Relaxed structures: P21/m Pt6Si5(001) on P-3m1 TiS2(0001)

1 cell of Pt6Si5(001) on 2 of TiS2(0001), with [010] along [11-20]; the film is strained by −3.0% and −4.3% in the plane and +3.4% along its normal. The learned potential PET-MAD placed the film on the substrate, for up to three pairs of terminations. DFT then relaxed up to 6 Å on each side of the interface, with the rest of the substrate held and the rest of the film rigid, and the same atoms of each slab alone.

The interface (12 Pt, 16 S, 10 Si and 8 Ti atoms), relaxed in r2SCAN+rVV10:
46
Lattice="3.4122 0 0 0 5.9101 0 0 0 50.4" pbc="T T F"
S 1.704 0.979 7.058
S 3.41 3.934 7.058
Ti 1.701 2.942 8.47
Ti 3.407 5.897 8.47
S 3.41 1.965 9.874
S 1.704 4.92 9.874
S 1.706 0.985 12.784
S 0 3.94 12.784
Ti 0 0 14.191
Ti 1.706 2.955 14.191
S 0 1.97 15.597
S 1.706 4.925 15.597
S 1.706 0.985 18.508
S 0 3.94 18.508
Ti 0 0 19.915
Ti 1.706 2.955 19.915
S 0 1.97 21.321
S 1.706 4.925 21.321
S 1.708 1.054 24.184
S 0.002 3.966 24.223
Ti 0.002 0.04 25.525
Ti 1.708 2.992 25.603
S 0.002 1.968 27.033
S 1.708 5.018 27.033
Pt 0.003 1.628 29.36
Pt 1.709 5.305 29.466
Si 0.003 3.839 29.756
Si 1.709 1.244 30.995
Pt 0.003 2.759 31.906
Si 1.709 4.635 31.855
Pt 1.709 1.137 33.459
Pt 0.003 4.83 33.603
Si 0.002 2.543 34.415
Si 1.712 5.493 35.32
Pt 1.713 1.816 36.285
Pt 0.006 4.129 36.37
Si 0.006 0.454 37.339
Si 1.712 3.399 38.24
Pt 1.707 1.111 39.041
Pt 0.005 4.811 39.199
Si 0.004 1.36 40.818
Pt 1.71 3.166 40.753
Si 0.003 4.669 41.69
Pt 0.007 0.706 43.093
Si 1.716 2.23 43.162
Pt 1.707 4.485 43.346

The slab of P-3m1 TiS2(0001) alone (16 S and 8 Ti atoms), relaxed in r2SCAN+rVV10:
24
Lattice="3.4122 0 0 0 5.9101 0 0 0 33.6" pbc="T T F"
S 1.704 0.979 6.803
S 3.41 3.934 6.803
Ti 1.701 2.942 8.214
Ti 3.407 5.897 8.214
S 3.41 1.965 9.618
S 1.704 4.92 9.618
S 1.706 0.985 12.529
S 0 3.94 12.529
Ti 0 0 13.935
Ti 1.706 2.955 13.935
S 0 1.97 15.342
S 1.706 4.925 15.342
S 1.706 0.985 18.253
S 0 3.94 18.253
Ti 0 0 19.659
Ti 1.706 2.955 19.659
S 0 1.97 21.066
S 1.706 4.925 21.066
S 1.706 0.99 23.98
S 0 3.945 23.98
Ti 0 0.004 25.386
Ti 1.706 2.959 25.386
S 0 1.975 26.797
S 1.706 4.93 26.797

The strained slab of P21/m Pt6Si5(001) alone (12 Pt and 10 Si atoms), relaxed in r2SCAN+rVV10:
22
Lattice="3.4122 0 0 0 5.9101 0 0 0 28" pbc="T T F"
Pt 0.005 1.447 7.075
Si 0.005 3.707 7.147
Pt 1.712 5.215 7.206
Si 1.711 1.245 8.669
Si 1.711 4.553 9.49
Pt 0.005 2.792 9.581
Pt 1.71 1.172 11.132
Pt 0.005 4.865 11.279
Si 0.004 2.575 12.085
Si 1.713 5.526 12.991
Pt 1.715 1.849 13.955
Pt 0.008 4.162 14.04
Si 0.008 0.487 15.01
Si 1.713 3.432 15.91
Pt 1.709 1.144 16.711
Pt 0.007 4.844 16.869
Pt 1.711 3.199 18.423
Si 0.006 1.393 18.489
Si 0.005 4.702 19.36
Pt 0.009 0.739 20.763
Si 1.717 2.263 20.832
Pt 1.709 4.517 21.017

The interface (12 Pt, 16 S, 10 Si and 8 Ti atoms), relaxed in r2SCAN+rVV10:
46
Lattice="3.4122 0 0 0 5.9101 0 0 0 50.4" pbc="T T F"
S 1.704 0.979 6.895
S 3.41 3.934 6.895
Ti 1.701 2.942 8.306
Ti 3.407 5.897 8.306
S 3.41 1.965 9.711
S 1.704 4.92 9.711
S 1.706 0.985 12.621
S 0 3.94 12.621
Ti 0 0 14.027
Ti 1.706 2.955 14.027
S 0 1.97 15.434
S 1.706 4.925 15.434
S 1.706 0.985 18.345
S 0 3.94 18.345
Ti 0 0 19.751
Ti 1.706 2.955 19.751
S 0 1.97 21.158
S 1.706 4.925 21.158
S 1.685 0.915 24.019
S 3.391 3.915 24.022
Ti 1.685 2.875 25.345
Ti 3.391 5.901 25.421
S 1.684 4.852 26.828
S 3.39 1.97 26.887
Si 1.681 4.218 28.985
Pt 3.387 2.67 29.221
Pt 1.674 0.45 29.852
Pt 3.379 4.61 31.255
Si 3.379 0.98 31.511
Pt 1.672 2.504 31.697
Si 1.673 4.357 33.067
Si 1.674 1.794 33.935
Pt 3.38 5.829 33.876
Pt 1.673 4.21 35.508
Pt 3.379 1.984 35.647
Si 3.38 5.622 36.456
Si 1.677 2.662 37.361
Pt 1.679 4.895 38.326
Pt 3.383 1.298 38.411
Si 3.385 3.558 39.408
Si 1.682 0.527 40.304
Pt 3.388 1.945 41.134
Pt 1.676 4.231 41.178
Pt 1.678 0.418 42.956
Si 3.385 4.47 42.997
Si 3.386 2.067 43.538

The strained slab of P21/m Pt6Si5(001) alone (12 Pt and 10 Si atoms), relaxed in r2SCAN+rVV10:
22
Lattice="3.4122 0 0 0 5.9101 0 0 0 28" pbc="T T F"
Si 1.674 4.111 6.668
Pt 3.38 2.612 6.962
Pt 1.673 0.385 7.38
Pt 3.378 4.563 8.949
Si 3.378 0.916 9.071
Pt 1.672 2.428 9.361
Si 1.672 4.304 10.735
Si 1.672 1.718 11.598
Pt 3.378 5.775 11.556
Pt 1.671 4.155 13.176
Pt 3.377 1.928 13.315
Si 3.377 5.567 14.124
Si 1.674 2.607 15.029
Pt 1.676 4.84 15.994
Pt 3.381 1.243 16.079
Si 3.382 3.503 17.075
Si 1.679 0.472 17.972
Pt 3.385 1.89 18.802
Pt 1.674 4.175 18.846
Pt 1.676 0.362 20.623
Si 3.383 4.415 20.665
Si 3.384 2.012 21.206

The interface (12 Pt, 16 S, 10 Si and 8 Ti atoms), relaxed in r2SCAN+rVV10:
46
Lattice="3.4122 0 0 0 5.9101 0 0 0 50.4" pbc="T T F"
S 1.704 0.979 6.815
S 3.41 3.934 6.815
Ti 1.701 2.942 8.227
Ti 3.407 5.897 8.227
S 3.41 1.965 9.631
S 1.704 4.92 9.631
S 1.706 0.985 12.541
S 0 3.94 12.541
Ti 0 0 13.948
Ti 1.706 2.955 13.948
S 0 1.97 15.354
S 1.706 4.925 15.354
S 1.706 0.985 18.265
S 0 3.94 18.265
Ti 0 0 19.671
Ti 1.706 2.955 19.671
S 0 1.97 21.078
S 1.706 4.925 21.078
S 1.704 0.92 23.937
S 3.41 3.906 23.986
Ti 3.41 0.012 25.345
Ti 1.704 2.859 25.331
S 3.41 1.933 26.793
S 1.704 4.864 26.785
Si 1.705 4.837 29.052
Si 1.705 1.263 29.799
Pt 3.411 3.267 29.784
Pt 3.411 1.121 31.559
Pt 1.705 4.736 31.597
Si 3.411 3.329 32.42
Si 1.705 0.439 33.317
Pt 3.411 1.786 34.404
Pt 1.705 4.095 34.36
Si 3.411 5.457 35.369
Si 1.704 2.512 36.269
Pt 1.703 4.781 37.083
Pt 3.411 1.099 37.218
Pt 1.703 2.751 38.832
Si 3.41 4.623 38.81
Si 3.409 1.304 39.668
Pt 3.407 5.354 41.047
Si 1.701 3.838 41.343
Pt 1.7 1.582 41.464
Pt 3.407 3.278 43.012
Pt 1.704 5.449 43.484
Si 3.411 1.061 43.62

The strained slab of P21/m Pt6Si5(001) alone (12 Pt and 10 Si atoms), relaxed in r2SCAN+rVV10:
22
Lattice="3.4122 0 0 0 5.9101 0 0 0 28" pbc="T T F"
Si 1.704 4.852 6.798
Si 1.704 1.343 7.3
Pt 3.41 3.218 7.367
Pt 3.411 1.063 9.093
Pt 1.704 4.689 9.225
Si 3.41 3.266 10.011
Si 1.704 0.423 10.906
Pt 1.704 4.069 11.948
Pt 3.41 1.754 11.984
Si 3.41 5.428 12.954
Si 1.703 2.483 13.855
Pt 1.702 4.752 14.669
Pt 3.41 1.071 14.803
Pt 1.702 2.723 16.417
Si 3.41 4.595 16.396
Si 3.409 1.275 17.254
Pt 3.406 5.325 18.632
Si 1.7 3.809 18.928
Pt 1.699 1.553 19.049
Pt 3.406 3.249 20.597
Pt 1.703 5.42 21.069
Si 3.411 1.033 21.205
